Relaxed structures from a DFT study of C at the coincidence interface of Mo(110) with Ti(0001)

They can include metastable forms and reference structures, such as a clean host or a free molecule. Learned potentials proposed many of the starting structures, and made any amorphous part.

A periodic cell (Mo90Ti56), relaxed in r2SCAN with the first 29 atoms held:
146
Lattice="0 7.7175 0 -13.6428 0 0 -0.4604 0.2847 22.5876" pbc="T T T"
Ti -8.291 3.054 19.287
Ti -9.329 5.986 19.28
Ti -10.351 1.197 19.369
Ti -13.25 1.734 19.386
Ti -2.464 1.994 19.376
Ti -5.329 2.305 19.384
Ti -11.328 4.028 19.397
Ti -0.557 4.403 19.378
Ti -3.414 4.654 19.372
Ti -6.286 5.035 19.383
Ti -12.299 6.763 19.404
Ti -1.513 7.059 19.379
Ti -4.371 7.33 19.373
Ti -7.268 7.846 19.357
Mo -0.627 0.633 21.62
Mo -8.83 0.688 21.631
Mo -3.367 0.73 21.611
Mo -9.736 3.237 21.642
Mo -1.538 3.235 21.611
Mo -4.283 3.332 21.618
Mo -13.357 5.752 21.632
Mo -2.453 5.841 21.608
Mo -7.922 5.859 21.638
Mo -5.194 5.923 21.632
Mo -11.559 0.61 21.684
Mo -6.092 0.772 21.662
Mo -12.452 3.169 21.651
Mo -7.003 3.317 21.664
Mo -10.648 5.784 21.671
Mo -1.997 1.695 1.232
Mo -2.907 4.275 1.233
Mo -0.178 4.252 1.24
Mo -1.088 6.831 1.235
Mo -3.815 6.852 1.241
Mo -12.912 1.677 1.251
Mo -10.167 1.668 1.284
Mo -7.457 1.711 1.296
Mo -4.726 1.712 1.251
Mo -11.082 4.239 1.269
Mo -8.36 4.268 1.304
Mo -5.639 4.291 1.259
Mo -12 6.817 1.262
Mo -9.261 6.823 1.3
Mo -6.55 6.863 1.276
Mo -11.098 0.406 3.487
Mo -8.356 0.41 3.491
Mo -5.62 0.411 3.488
Mo -2.902 0.413 3.477
Mo -0.184 0.403 3.475
Mo -12.006 2.974 3.48
Mo -9.272 2.985 3.492
Mo -6.528 2.981 3.491
Mo -3.808 2.989 3.479
Mo -1.092 2.979 3.475
Mo -12.916 5.544 3.476
Mo -10.187 5.556 3.492
Mo -7.44 5.553 3.491
Mo -4.714 5.56 3.483
Mo -1.997 5.555 3.475
Mo -12.92 1.697 5.71
Mo -10.182 1.696 5.708
Mo -7.442 1.701 5.714
Mo -4.713 1.704 5.723
Mo -1.995 1.693 5.721
Mo -11.099 4.271 5.708
Mo -8.352 4.27 5.709
Mo -5.623 4.28 5.723
Mo -2.901 4.27 5.722
Mo -0.183 4.266 5.715
Mo -12.012 6.844 5.708
Mo -9.266 6.839 5.707
Mo -3.806 6.845 5.723
Mo -1.089 6.836 5.718
Mo -6.533 6.851 5.721
Mo -11.083 0.399 7.901
Mo -8.372 0.439 7.919
Mo -5.626 0.429 7.95
Mo -0.171 0.395 7.946
Mo -11.99 2.963 7.918
Mo -9.279 3.004 7.902
Mo -6.538 3.006 7.938
Mo -12.9 5.534 7.938
Mo -10.181 5.56 7.897
Mo -7.456 5.584 7.932
Mo -2.899 0.411 7.966
Mo -3.808 2.992 7.964
Mo -1.082 2.973 7.955
Mo -1.99 5.549 7.964
Mo -4.718 5.572 7.96
Mo -12.912 1.628 10.118
Mo -7.441 1.785 10.107
Mo -13.807 4.19 10.148
Mo -8.349 4.329 10.113
Mo -11.997 6.804 10.127
Mo -9.262 6.875 10.141
Mo -6.547 6.94 10.14
Mo -10.171 1.71 10.156
Mo -1.989 1.66 10.174
Mo -4.728 1.755 10.168
Mo -11.08 4.26 10.153
Mo -2.902 4.265 10.177
Mo -5.641 4.354 10.156
Mo -1.074 6.776 10.167
Mo -3.816 6.869 10.176
Ti -2.889 0.389 12.417
Ti -5.749 0.653 12.408
Ti -8.643 1.163 12.414
Ti -11.717 2.211 12.441
Ti -0.977 2.762 12.418
Ti -3.838 3.044 12.415
Ti -6.696 3.34 12.391
Ti -12.7 5.043 12.413
Ti -1.937 5.443 12.419
Ti -4.796 5.701 12.417
Ti -7.668 6.066 12.397
Ti -13.662 7.781 12.408
Ti -9.658 4.075 12.5
Ti -10.688 6.998 12.511
Ti -7.327 0.249 14.703
Ti -10.334 1.079 14.727
Ti -13.244 1.592 14.746
Ti -2.471 2.014 14.736
Ti -5.369 2.451 14.715
Ti -8.282 3.061 14.72
Ti -11.354 3.843 14.733
Ti -0.553 4.319 14.739
Ti -3.438 4.716 14.739
Ti -6.359 5.195 14.702
Ti -9.3 5.939 14.741
Ti -12.317 6.584 14.746
Ti -1.512 7.033 14.732
Ti -4.403 7.435 14.732
Ti -5.753 0.782 17.045
Ti -6.681 3.507 17.043
Ti -9.685 4.127 17.05
Ti -2.878 0.364 17.053
Ti -8.651 1.284 17.063
Ti -11.669 2.117 17.086
Ti -0.949 2.661 17.061
Ti -3.842 3.062 17.058
Ti -12.632 4.895 17.091
Ti -1.911 5.381 17.052
Ti -4.8 5.774 17.052
Ti -7.634 6.242 17.055
Ti -10.712 7.015 17.067
Ti -13.625 7.641 17.079

A slab (CMo90Ti56, net moment 13.7 μB), relaxed in r2SCAN with the first 29 atoms held:
147
Lattice="0 7.7175 0 -13.6428 0 0 0 0 33.23" pbc="T T F"
Ti -8.291 3.054 13.339
Ti -9.329 5.986 13.331
Ti -7.268 0.128 13.408
Ti -10.351 1.197 13.42
Ti -13.25 1.734 13.438
Ti -2.464 1.994 13.427
Ti -5.329 2.305 13.435
Ti -11.328 4.028 13.448
Ti -0.557 4.403 13.429
Ti -3.414 4.654 13.423
Ti -6.286 5.035 13.434
Ti -1.513 7.059 13.43
Ti -4.371 7.33 13.424
Ti -12.299 6.763 13.455
Mo -11.559 0.61 15.735
Mo -0.627 0.633 15.671
Mo -8.83 0.688 15.682
Mo -3.367 0.73 15.662
Mo -6.092 0.772 15.713
Mo -12.452 3.169 15.702
Mo -9.736 3.237 15.693
Mo -1.538 3.235 15.662
Mo -7.003 3.317 15.715
Mo -4.283 3.332 15.669
Mo -13.357 5.752 15.683
Mo -10.648 5.784 15.722
Mo -2.453 5.841 15.659
Mo -7.922 5.859 15.689
Mo -5.194 5.923 15.683
C -1.428 7.615 6.247
Ti -1.85 5.568 6.289
Ti -13.098 7.449 6.425
Ti -3.304 0.517 6.476
Ti -8.707 1.412 6.538
Ti -3.697 3.277 6.527
Ti -6.754 3.643 6.499
Ti -12.527 4.697 6.547
Ti -4.84 5.847 6.524
Ti -5.966 0.835 6.589
Ti -0.997 2.049 6.574
Ti -11.608 2.066 6.566
Ti -9.621 4.126 6.615
Ti -7.722 6.323 6.57
Ti -10.476 6.814 6.662
Ti -1.465 7.201 8.476
Ti -5.347 2.576 8.637
Ti -0.618 4.301 8.565
Ti -10.331 0.96 8.729
Ti -8.264 3.036 8.75
Ti -3.388 4.923 8.688
Ti -6.355 5.271 8.727
Ti -7.477 0.302 8.781
Ti -13.174 1.564 8.795
Ti -2.539 2.104 8.795
Ti -11.247 3.717 8.792
Ti -9.243 5.808 8.845
Ti -12.235 6.437 8.801
Ti -4.541 7.497 8.79
Ti -1.872 5.4 11.038
Ti -2.855 0.345 11.061
Ti -5.76 0.835 11.101
Ti -0.938 2.676 11.099
Ti -3.858 3.085 11.108
Ti -6.68 3.516 11.106
Ti -12.641 4.83 11.14
Ti -4.798 5.782 11.128
Ti -7.611 6.245 11.15
Ti -10.689 6.982 11.147
Ti -13.641 7.618 11.093
Ti -8.683 1.286 11.169
Ti -11.644 2.061 11.175
Ti -9.677 4.117 11.166
Mo -10.628 1.95 17.925
Mo -13.37 1.958 17.889
Mo -7.923 1.992 17.934
Mo -5.189 1.994 17.886
Mo -2.457 1.977 17.867
Mo -11.542 4.52 17.91
Mo -8.824 4.549 17.943
Mo -0.636 4.533 17.875
Mo -6.104 4.573 17.895
Mo -3.368 4.558 17.866
Mo -12.458 7.098 17.902
Mo -9.724 7.104 17.941
Mo -7.016 7.145 17.914
Mo -4.278 7.135 17.874
Mo -1.547 7.113 17.87
Mo -11.558 0.686 20.131
Mo -8.82 0.689 20.138
Mo -6.087 0.692 20.123
Mo -3.364 0.694 20.108
Mo -0.642 0.683 20.113
Mo -12.466 3.254 20.123
Mo -9.735 3.263 20.138
Mo -6.995 3.262 20.131
Mo -4.273 3.27 20.111
Mo -1.551 3.26 20.108
Mo -13.375 5.825 20.117
Mo -10.648 5.834 20.136
Mo -7.906 5.832 20.136
Mo -5.18 5.841 20.115
Mo -2.457 5.836 20.106
Mo -2.456 1.976 22.346
Mo -3.364 4.549 22.345
Mo -0.641 4.549 22.347
Mo -4.272 7.121 22.347
Mo -1.549 7.121 22.346
Mo -13.375 1.977 22.35
Mo -10.643 1.975 22.362
Mo -7.911 1.976 22.36
Mo -5.181 1.976 22.352
Mo -11.554 4.548 22.36
Mo -8.822 4.548 22.36
Mo -6.091 4.549 22.356
Mo -12.465 7.121 22.355
Mo -9.732 7.12 22.361
Mo -7.001 7.122 22.359
Mo -11.556 0.691 24.595
Mo -8.822 0.69 24.599
Mo -6.09 0.689 24.594
Mo -3.364 0.69 24.588
Mo -0.64 0.69 24.589
Mo -12.465 3.263 24.593
Mo -9.733 3.262 24.599
Mo -7 3.262 24.596
Mo -4.273 3.262 24.59
Mo -1.548 3.263 24.587
Mo -13.374 5.835 24.591
Mo -10.645 5.835 24.597
Mo -7.911 5.835 24.598
Mo -5.181 5.834 24.592
Mo -2.456 5.835 24.587
Mo -13.374 1.98 26.719
Mo -10.645 1.979 26.72
Mo -7.911 1.974 26.72
Mo -5.181 1.973 26.718
Mo -2.456 1.976 26.718
Mo -8.822 4.549 26.719
Mo -6.09 4.546 26.719
Mo -3.363 4.547 26.718
Mo -11.555 4.552 26.72
Mo -0.64 4.552 26.718
Mo -12.465 7.125 26.719
Mo -9.733 7.123 26.719
Mo -7 7.118 26.72
Mo -4.271 7.119 26.718
Mo -1.548 7.123 26.718

A slab (CMo90Ti56, net moment 13.8 μB), relaxed in r2SCAN with the first 29 atoms held:
147
Lattice="0 7.7175 0 -13.6428 0 0 0 0 33.23" pbc="T T F"
Ti -8.291 3.054 13.339
Ti -9.329 5.986 13.331
Ti -7.268 0.128 13.408
Ti -10.351 1.197 13.42
Ti -13.25 1.734 13.438
Ti -2.464 1.994 13.427
Ti -5.329 2.305 13.435
Ti -11.328 4.028 13.448
Ti -0.557 4.403 13.429
Ti -3.414 4.654 13.423
Ti -6.286 5.035 13.434
Ti -1.513 7.059 13.43
Ti -4.371 7.33 13.424
Ti -12.299 6.763 13.455
Mo -11.559 0.61 15.735
Mo -0.627 0.633 15.671
Mo -8.83 0.688 15.682
Mo -3.367 0.73 15.662
Mo -6.092 0.772 15.713
Mo -12.452 3.169 15.702
Mo -9.736 3.237 15.693
Mo -1.538 3.235 15.662
Mo -7.003 3.317 15.715
Mo -4.283 3.332 15.669
Mo -13.357 5.752 15.683
Mo -10.648 5.784 15.722
Mo -2.453 5.841 15.659
Mo -7.922 5.859 15.689
Mo -5.194 5.923 15.683
C -9.907 5.713 6.317
Ti -7.905 6.279 6.317
Ti -10.756 7.51 6.424
Ti -2.873 0.345 6.518
Ti -3.804 3.082 6.463
Ti -6.692 3.587 6.502
Ti -1.866 5.404 6.511
Ti -13.623 7.571 6.546
Ti -5.753 0.77 6.581
Ti -8.477 1.356 6.633
Ti -11.871 2.305 6.601
Ti -0.971 2.6 6.551
Ti -9.55 3.763 6.634
Ti -12.001 5.083 6.621
Ti -4.84 5.826 6.553
Ti -9.51 5.982 8.526
Ti -0.452 4.334 8.614
Ti -2.524 2.041 8.721
Ti -5.373 2.539 8.683
Ti -3.444 4.716 8.678
Ti -6.501 5.279 8.667
Ti -1.532 7.043 8.74
Ti -4.393 7.475 8.741
Ti -7.367 0.19 8.758
Ti -10.279 1.157 8.768
Ti -13.257 1.524 8.761
Ti -12.274 6.624 8.804
Ti -8.179 3.034 8.856
Ti -11.34 3.775 8.912
Ti -2.871 0.365 11.118
Ti -5.75 0.793 11.096
Ti -0.929 2.688 11.105
Ti -3.844 3.059 11.118
Ti -6.626 3.515 11.136
Ti -9.66 4.158 11.112
Ti -1.906 5.362 11.092
Ti -4.807 5.788 11.086
Ti -7.675 6.216 11.096
Ti -10.664 6.983 11.107
Ti -8.652 1.287 11.167
Ti -11.669 2.069 11.17
Ti -12.679 4.904 11.153
Ti -13.634 7.65 11.163
Mo -10.629 1.95 17.925
Mo -13.37 1.958 17.889
Mo -7.923 1.991 17.935
Mo -5.19 1.994 17.886
Mo -2.457 1.977 17.866
Mo -11.542 4.519 17.91
Mo -8.824 4.549 17.943
Mo -0.636 4.533 17.875
Mo -6.104 4.573 17.895
Mo -3.369 4.557 17.866
Mo -12.458 7.097 17.902
Mo -9.724 7.104 17.941
Mo -7.016 7.145 17.913
Mo -4.278 7.135 17.875
Mo -1.547 7.113 17.87
Mo -11.558 0.685 20.131
Mo -8.821 0.688 20.137
Mo -6.088 0.692 20.123
Mo -3.365 0.694 20.107
Mo -0.642 0.683 20.112
Mo -12.466 3.253 20.123
Mo -9.736 3.263 20.138
Mo -6.996 3.261 20.131
Mo -4.273 3.27 20.11
Mo -1.551 3.259 20.108
Mo -13.375 5.824 20.117
Mo -10.648 5.834 20.136
Mo -7.906 5.832 20.136
Mo -5.181 5.841 20.115
Mo -2.457 5.835 20.106
Mo -2.457 1.975 22.345
Mo -3.364 4.548 22.345
Mo -0.641 4.548 22.347
Mo -4.272 7.12 22.347
Mo -1.55 7.12 22.346
Mo -13.375 1.976 22.35
Mo -10.644 1.974 22.361
Mo -7.912 1.975 22.36
Mo -5.181 1.975 22.352
Mo -11.555 4.547 22.359
Mo -8.822 4.547 22.36
Mo -6.091 4.548 22.356
Mo -12.466 7.12 22.355
Mo -9.733 7.119 22.361
Mo -7.001 7.121 22.359
Mo -11.556 0.69 24.595
Mo -8.823 0.689 24.599
Mo -6.09 0.688 24.594
Mo -3.365 0.689 24.588
Mo -0.64 0.689 24.589
Mo -12.466 3.262 24.593
Mo -9.734 3.261 24.598
Mo -7 3.261 24.596
Mo -4.273 3.261 24.59
Mo -1.549 3.261 24.587
Mo -13.374 5.834 24.591
Mo -10.645 5.834 24.597
Mo -7.911 5.834 24.598
Mo -5.181 5.833 24.592
Mo -2.457 5.834 24.587
Mo -13.375 1.979 26.719
Mo -10.645 1.978 26.72
Mo -7.912 1.973 26.719
Mo -5.181 1.972 26.718
Mo -2.456 1.975 26.717
Mo -8.823 4.547 26.719
Mo -6.091 4.544 26.719
Mo -3.364 4.546 26.718
Mo -11.556 4.551 26.72
Mo -0.641 4.551 26.718
Mo -12.465 7.124 26.719
Mo -9.734 7.122 26.719
Mo -7.001 7.117 26.719
Mo -4.272 7.118 26.718
Mo -1.549 7.122 26.718

A slab (CMo90Ti56, net moment 15.3 μB), relaxed in r2SCAN with the first 29 atoms held:
147
Lattice="0 7.7175 0 -13.6428 0 0 0 0 33.23" pbc="T T F"
Ti -8.291 3.054 13.339
Ti -9.329 5.986 13.331
Ti -7.268 0.128 13.408
Ti -10.351 1.197 13.42
Ti -13.25 1.734 13.438
Ti -2.464 1.994 13.427
Ti -5.329 2.305 13.435
Ti -11.328 4.028 13.448
Ti -0.557 4.403 13.429
Ti -3.414 4.654 13.423
Ti -6.286 5.035 13.434
Ti -1.513 7.059 13.43
Ti -4.371 7.33 13.424
Ti -12.299 6.763 13.455
Mo -11.559 0.61 15.735
Mo -0.627 0.633 15.671
Mo -8.83 0.688 15.682
Mo -3.367 0.73 15.662
Mo -6.092 0.772 15.713
Mo -12.452 3.169 15.702
Mo -9.736 3.237 15.693
Mo -1.538 3.235 15.662
Mo -7.003 3.317 15.715
Mo -4.283 3.332 15.669
Mo -13.357 5.752 15.683
Mo -10.648 5.784 15.722
Mo -2.453 5.841 15.659
Mo -7.922 5.859 15.689
Mo -5.194 5.923 15.683
Ti -2.848 0.355 6.504
Ti -5.772 0.868 6.513
Ti -0.888 2.575 6.524
Ti -3.817 3.099 6.5
Ti -6.746 3.622 6.52
Ti -12.585 4.786 6.545
Ti -1.869 5.323 6.513
Ti -4.793 5.84 6.507
Ti -7.722 6.385 6.532
Ti -13.559 7.543 6.535
Ti -8.693 1.434 6.55
Ti -11.607 2.02 6.559
Ti -9.656 4.203 6.572
Ti -10.629 6.972 6.574
Ti -7.36 0.355 8.718
Ti -13.222 1.525 8.729
Ti -2.491 2.039 8.697
Ti -5.397 2.556 8.692
Ti -8.326 3.12 8.738
Ti -11.282 3.736 8.744
Ti -0.552 4.274 8.716
Ti -3.462 4.777 8.699
Ti -6.382 5.313 8.699
Ti -12.254 6.492 8.736
Ti -1.525 7.016 8.703
Ti -4.432 7.523 8.697
Ti -10.295 0.975 8.757
Ti -9.307 5.91 8.756
Ti -2.872 0.362 11.104
Ti -5.748 0.803 11.102
Ti -0.941 2.64 11.118
Ti -3.835 3.07 11.105
Ti -6.679 3.532 11.103
Ti -9.683 4.14 11.145
Ti -1.906 5.367 11.108
Ti -4.794 5.791 11.106
Ti -7.64 6.265 11.126
Ti -13.61 7.617 11.134
Ti -8.656 1.307 11.154
Ti -11.662 2.091 11.158
Ti -12.625 4.868 11.151
Ti -10.697 6.997 11.151
Mo -13.369 1.958 17.887
Mo -10.628 1.951 17.927
Mo -7.925 1.993 17.935
Mo -5.193 1.995 17.885
Mo -2.458 1.977 17.865
Mo -11.541 4.519 17.909
Mo -8.826 4.549 17.944
Mo -0.634 4.533 17.875
Mo -6.106 4.574 17.894
Mo -3.369 4.558 17.865
Mo -12.456 7.098 17.904
Mo -9.725 7.105 17.941
Mo -7.019 7.145 17.916
Mo -4.28 7.137 17.874
Mo -1.546 7.112 17.869
Mo -11.56 0.681 20.13
Mo -8.825 0.692 20.141
Mo -6.094 0.698 20.127
Mo -3.367 0.695 20.105
Mo -0.641 0.681 20.11
Mo -12.463 3.251 20.128
Mo -9.737 3.264 20.145
Mo -7.001 3.265 20.135
Mo -4.275 3.273 20.109
Mo -1.551 3.258 20.106
Mo -13.371 5.819 20.12
Mo -10.646 5.831 20.14
Mo -7.907 5.837 20.135
Mo -5.184 5.844 20.113
Mo -2.457 5.836 20.103
Mo -13.378 1.973 22.345
Mo -2.457 1.974 22.336
Mo -0.638 4.537 22.347
Mo -3.367 4.551 22.335
Mo -12.468 7.103 22.347
Mo -4.273 7.128 22.337
Mo -1.552 7.115 22.337
Mo -10.642 1.977 22.374
Mo -7.919 1.989 22.376
Mo -5.187 1.988 22.352
Mo -11.551 4.536 22.376
Mo -8.827 4.547 22.373
Mo -6.091 4.554 22.351
Mo -9.734 7.121 22.36
Mo -7.002 7.14 22.351
Mo -11.598 0.638 24.556
Mo -8.837 0.706 24.62
Mo -6.089 0.723 24.596
Mo -3.371 0.696 24.576
Mo -0.655 0.672 24.58
Mo -12.465 3.232 24.612
Mo -9.736 3.262 24.629
Mo -7.004 3.294 24.615
Mo -4.268 3.272 24.574
Mo -1.557 3.254 24.572
Mo -13.38 5.803 24.594
Mo -10.635 5.819 24.618
Mo -2.454 5.83 24.576
Mo -7.873 5.888 24.558
Mo -5.17 5.853 24.582
Mo -13.474 1.954 26.721
Mo -7.962 2.048 26.727
Mo -5.176 2.006 26.727
Mo -2.488 1.968 26.714
Mo -11.51 4.479 26.727
Mo -0.652 4.521 26.726
Mo -5.996 4.573 26.721
Mo -3.336 4.557 26.715
Mo -12.549 7.039 26.741
Mo -9.736 7.123 26.732
Mo -4.264 7.149 26.719
Mo -1.562 7.095 26.719
Mo -6.921 7.204 26.742
Mo -10.852 1.678 26.772
Mo -8.621 4.851 26.772
C -9.735 3.264 27.177

A slab (CMo90Ti56, net moment 13.7 μB), relaxed in r2SCAN with the first 29 atoms held:
147
Lattice="0 7.7175 0 -13.6428 0 0 0 0 33.23" pbc="T T F"
Ti -8.291 3.054 13.339
Ti -9.329 5.986 13.331
Ti -7.268 0.128 13.408
Ti -10.351 1.197 13.42
Ti -13.25 1.734 13.438
Ti -2.464 1.994 13.427
Ti -5.329 2.305 13.435
Ti -11.328 4.028 13.448
Ti -0.557 4.403 13.429
Ti -3.414 4.654 13.423
Ti -6.286 5.035 13.434
Ti -1.513 7.059 13.43
Ti -4.371 7.33 13.424
Ti -12.299 6.763 13.455
Mo -11.559 0.61 15.735
Mo -0.627 0.633 15.671
Mo -8.83 0.688 15.682
Mo -3.367 0.73 15.662
Mo -6.092 0.772 15.713
Mo -12.452 3.169 15.702
Mo -9.736 3.237 15.693
Mo -1.538 3.235 15.662
Mo -7.003 3.317 15.715
Mo -4.283 3.332 15.669
Mo -13.357 5.752 15.683
Mo -10.648 5.784 15.722
Mo -2.453 5.841 15.659
Mo -7.922 5.859 15.689
Mo -5.194 5.923 15.683
Ti -8.699 1.723 6.324
C -8.268 3.762 6.273
Ti -6.299 3.567 6.431
Ti -2.819 0.309 6.537
Ti -5.722 0.798 6.528
Ti -10.126 4.416 6.544
Ti -1.879 5.315 6.505
Ti -4.765 5.902 6.497
Ti -13.572 7.589 6.51
Ti -11.662 2.052 6.583
Ti -0.895 2.541 6.551
Ti -3.68 2.977 6.57
Ti -12.786 4.786 6.605
Ti -7.827 5.907 6.615
Ti -10.507 7.182 6.608
Ti -8.287 3.366 8.499
Ti -7.454 0.441 8.576
Ti -3.498 4.76 8.673
Ti -12.206 6.531 8.678
Ti -1.472 6.956 8.705
Ti -4.386 7.501 8.745
Ti -10.225 1.15 8.756
Ti -13.209 1.501 8.755
Ti -2.435 1.966 8.767
Ti -5.368 2.495 8.773
Ti -11.404 3.745 8.838
Ti -0.646 4.236 8.778
Ti -6.288 5.363 8.756
Ti -9.369 5.995 8.88
Ti -2.871 0.357 11.122
Ti -5.767 0.762 11.098
Ti -8.612 1.333 11.096
Ti -0.925 2.634 11.136
Ti -3.819 3.068 11.108
Ti -6.729 3.543 11.054
Ti -9.675 4.106 11.106
Ti -1.942 5.358 11.123
Ti -4.783 5.758 11.131
Ti -7.62 6.286 11.114
Ti -13.618 7.612 11.14
Ti -11.69 2.109 11.18
Ti -12.635 4.917 11.154
Ti -10.73 7.04 11.151
Mo -10.629 1.949 17.926
Mo -13.37 1.957 17.889
Mo -7.923 1.991 17.935
Mo -5.19 1.994 17.885
Mo -2.458 1.977 17.866
Mo -11.542 4.519 17.91
Mo -8.825 4.548 17.943
Mo -0.636 4.533 17.875
Mo -6.104 4.572 17.895
Mo -3.368 4.557 17.867
Mo -12.459 7.097 17.902
Mo -9.725 7.103 17.941
Mo -7.016 7.144 17.914
Mo -4.279 7.134 17.874
Mo -1.547 7.112 17.869
Mo -11.558 0.684 20.131
Mo -8.821 0.688 20.137
Mo -6.088 0.691 20.123
Mo -3.365 0.693 20.107
Mo -0.642 0.682 20.112
Mo -12.466 3.253 20.123
Mo -9.736 3.262 20.138
Mo -6.996 3.261 20.131
Mo -4.273 3.269 20.111
Mo -1.551 3.259 20.108
Mo -13.375 5.824 20.117
Mo -10.649 5.833 20.136
Mo -7.907 5.831 20.136
Mo -5.181 5.84 20.115
Mo -2.458 5.834 20.105
Mo -2.457 1.975 22.345
Mo -3.365 4.547 22.345
Mo -0.642 4.547 22.347
Mo -4.273 7.12 22.347
Mo -1.55 7.119 22.346
Mo -13.376 1.975 22.35
Mo -10.644 1.973 22.361
Mo -7.912 1.975 22.36
Mo -5.181 1.975 22.351
Mo -11.555 4.546 22.36
Mo -8.823 4.547 22.36
Mo -6.091 4.548 22.356
Mo -12.466 7.119 22.355
Mo -9.733 7.119 22.361
Mo -7.002 7.12 22.359
Mo -11.557 0.689 24.595
Mo -8.823 0.688 24.599
Mo -6.09 0.687 24.594
Mo -3.365 0.688 24.588
Mo -0.641 0.688 24.589
Mo -12.466 3.262 24.593
Mo -9.734 3.26 24.598
Mo -7.001 3.26 24.596
Mo -4.273 3.261 24.59
Mo -1.549 3.261 24.587
Mo -13.375 5.834 24.591
Mo -10.646 5.833 24.597
Mo -7.912 5.833 24.598
Mo -5.182 5.832 24.592
Mo -2.457 5.833 24.587
Mo -13.376 1.978 26.719
Mo -10.646 1.977 26.72
Mo -7.912 1.972 26.719
Mo -5.182 1.971 26.718
Mo -2.457 1.974 26.718
Mo -8.824 4.547 26.719
Mo -6.091 4.544 26.719
Mo -3.364 4.545 26.718
Mo -0.641 4.55 26.718
Mo -11.556 4.55 26.719
Mo -12.466 7.123 26.719
Mo -9.734 7.121 26.719
Mo -7.001 7.116 26.719
Mo -4.272 7.117 26.718
Mo -1.549 7.121 26.718

A slab (Mo90Ti56, net moment 15.3 μB), relaxed in r2SCAN with the first 29 atoms held:
146
Lattice="0 7.7175 0 -13.6428 0 0 0 0 33.23" pbc="T T F"
Ti -8.291 3.054 13.339
Ti -9.329 5.986 13.331
Ti -7.268 0.128 13.408
Ti -10.351 1.197 13.42
Ti -13.25 1.734 13.438
Ti -2.464 1.994 13.427
Ti -5.329 2.305 13.435
Ti -11.328 4.028 13.448
Ti -0.557 4.403 13.429
Ti -3.414 4.654 13.423
Ti -6.286 5.035 13.434
Ti -1.513 7.059 13.43
Ti -4.371 7.33 13.424
Ti -12.299 6.763 13.455
Mo -11.559 0.61 15.735
Mo -0.627 0.633 15.671
Mo -8.83 0.688 15.682
Mo -3.367 0.73 15.662
Mo -6.092 0.772 15.713
Mo -12.452 3.169 15.702
Mo -9.736 3.237 15.693
Mo -1.538 3.235 15.662
Mo -7.003 3.317 15.715
Mo -4.283 3.332 15.669
Mo -13.357 5.752 15.683
Mo -10.648 5.784 15.722
Mo -2.453 5.841 15.659
Mo -7.922 5.859 15.689
Mo -5.194 5.923 15.683
Ti -2.828 0.348 6.504
Ti -5.752 0.865 6.513
Ti -0.869 2.572 6.524
Ti -3.8 3.093 6.503
Ti -6.73 3.621 6.523
Ti -12.568 4.785 6.548
Ti -1.854 5.316 6.513
Ti -4.776 5.835 6.511
Ti -7.705 6.387 6.534
Ti -13.543 7.538 6.538
Ti -8.674 1.436 6.556
Ti -11.591 2.02 6.561
Ti -9.64 4.205 6.576
Ti -10.612 6.974 6.574
Ti -7.34 0.355 8.72
Ti -13.206 1.521 8.73
Ti -2.473 2.033 8.696
Ti -5.384 2.554 8.694
Ti -8.31 3.123 8.744
Ti -11.268 3.733 8.746
Ti -0.537 4.27 8.717
Ti -3.447 4.773 8.701
Ti -6.367 5.312 8.702
Ti -12.235 6.489 8.738
Ti -1.509 7.009 8.704
Ti -4.415 7.522 8.697
Ti -10.281 0.975 8.76
Ti -9.293 5.915 8.758
Ti -2.865 0.36 11.104
Ti -5.741 0.801 11.102
Ti -0.935 2.638 11.117
Ti -3.829 3.068 11.107
Ti -6.671 3.53 11.103
Ti -9.679 4.14 11.144
Ti -1.9 5.365 11.108
Ti -4.787 5.79 11.105
Ti -7.636 6.263 11.126
Ti -13.605 7.615 11.135
Ti -8.65 1.306 11.153
Ti -11.655 2.089 11.158
Ti -12.619 4.866 11.151
Ti -10.691 6.995 11.152
Mo -10.629 1.95 17.925
Mo -13.37 1.958 17.889
Mo -7.923 1.991 17.934
Mo -5.19 1.994 17.885
Mo -2.457 1.977 17.867
Mo -11.542 4.519 17.91
Mo -8.825 4.549 17.943
Mo -0.636 4.533 17.875
Mo -6.104 4.573 17.895
Mo -3.368 4.558 17.866
Mo -12.459 7.097 17.902
Mo -9.724 7.104 17.941
Mo -7.016 7.144 17.913
Mo -4.278 7.135 17.874
Mo -1.547 7.113 17.869
Mo -11.558 0.685 20.131
Mo -8.821 0.688 20.137
Mo -6.088 0.692 20.123
Mo -3.365 0.694 20.107
Mo -0.642 0.682 20.112
Mo -12.466 3.253 20.123
Mo -9.736 3.263 20.138
Mo -6.996 3.261 20.131
Mo -4.273 3.27 20.111
Mo -1.551 3.259 20.108
Mo -13.375 5.824 20.117
Mo -10.649 5.834 20.136
Mo -7.906 5.832 20.136
Mo -5.181 5.841 20.115
Mo -2.457 5.835 20.105
Mo -2.457 1.975 22.345
Mo -3.364 4.548 22.345
Mo -0.641 4.548 22.347
Mo -4.272 7.12 22.347
Mo -1.55 7.12 22.346
Mo -13.375 1.975 22.35
Mo -10.644 1.974 22.361
Mo -7.912 1.975 22.36
Mo -5.181 1.975 22.351
Mo -11.555 4.547 22.359
Mo -8.822 4.547 22.36
Mo -6.091 4.548 22.356
Mo -12.466 7.12 22.355
Mo -9.733 7.119 22.361
Mo -7.001 7.121 22.359
Mo -11.556 0.69 24.595
Mo -8.823 0.689 24.599
Mo -6.09 0.688 24.593
Mo -3.365 0.689 24.588
Mo -0.64 0.689 24.589
Mo -12.466 3.262 24.593
Mo -9.734 3.261 24.598
Mo -7 3.261 24.596
Mo -4.273 3.261 24.589
Mo -1.549 3.261 24.587
Mo -13.374 5.834 24.591
Mo -10.646 5.834 24.597
Mo -7.911 5.834 24.598
Mo -5.181 5.833 24.591
Mo -2.457 5.834 24.587
Mo -13.375 1.978 26.718
Mo -10.645 1.978 26.719
Mo -7.912 1.973 26.719
Mo -5.181 1.972 26.718
Mo -2.456 1.975 26.717
Mo -8.823 4.547 26.719
Mo -6.091 4.544 26.718
Mo -3.364 4.546 26.718
Mo -11.556 4.551 26.719
Mo -0.641 4.551 26.718
Mo -12.466 7.123 26.719
Mo -9.734 7.122 26.719
Mo -7.001 7.117 26.719
Mo -4.272 7.117 26.718
Mo -1.549 7.122 26.717
